Relaxed surfaces of S9Al5Ag3 (P1)

Miller indices refer to the conventional cell with roughly a = 11.6 Å, b = 6.3 Å, c = 11.3 Å, alpha = 89.7°, beta = 118.8°, gamma = 89.9°. A slab's termination, or an adsorbate's site, needn't be the most stable one. Unless it was free, the lattice is the bulk crystal's, which may come from another functional.

A (100) slab (12 Ag, 20 Al and 36 S atoms), relaxed in r2SCAN+rVV10 with the first 34 atoms held:
68
Lattice="6.27 0 0 0.0831 11.2542 0 0 0 32.7721" pbc="T T F"
Al 0.118 0.022 11.746
S 2.335 0.245 11.861
Ag 0.267 3.491 11.988
S 2.751 3.698 12.131
S 2.787 7.444 12.148
Ag 0.283 7.461 12.327
S 5.535 10.992 13.763
Al 3.304 11.205 13.875
Al 3.395 3.68 14.217
Al 3.439 7.681 14.264
S 5.634 3.807 14.435
S 5.646 7.62 14.66
S 2.457 9.478 15.099
S 2.692 1.786 15.174
Ag 0.185 1.403 15.26
Al 0.046 5.67 15.378
S 2.479 5.655 15.384
Ag 3.485 9.554 17.388
Ag 3.446 1.38 17.521
S 5.632 5.599 17.634
S 5.922 1.756 17.746
Al 3.201 5.656 17.66
S 5.985 9.437 17.698
S 2.54 3.72 18.466
Al 0.309 3.643 18.746
S 2.552 7.443 18.696
Al 0.321 7.625 18.843
Al 0.284 11.177 18.991
S 2.521 11.158 19.235
S 5.914 3.753 20.84
S 5.562 7.356 20.772
Ag 3.394 3.919 20.88
S 5.617 0.01 21.047
Al 3.476 11.2 21.266
S 6.107 3.854 7.428
S 6.144 7.548 7.44
S 5.525 0.061 7.568
Ag 3.782 3.963 8.008
Ag 3.835 7.662 8.198
S 2.608 9.79 8.269
Al 0.262 1.915 8.532
Al 0.399 9.467 8.516
S 2.451 2.011 8.659
Al 0.249 5.692 8.702
Al 3.766 0.307 9.082
S 2.486 5.783 9.06
S 5.385 1.657 10.511
S 5.967 9.359 10.654
Ag 3.451 9.465 10.744
S 5.646 5.593 10.788
Al 3.414 5.554 11.088
Al 0.232 5.673 21.956
S 2.444 5.894 22.061
S 2.858 9.316 22.246
S 2.79 1.852 22.271
Ag 0.353 9.126 22.269
Ag 0.292 1.874 22.559
S 5.533 5.414 23.935
Al 3.279 5.629 24.154
Al 3.391 9.386 24.399
Al 3.36 2.064 24.466
S 5.649 9.52 24.694
Al 0.314 0.185 24.78
Ag 0.573 7.273 24.788
S 5.593 2.104 24.87
S 2.492 3.877 25.31
S 2.451 0.073 25.43
S 2.901 7.495 25.477
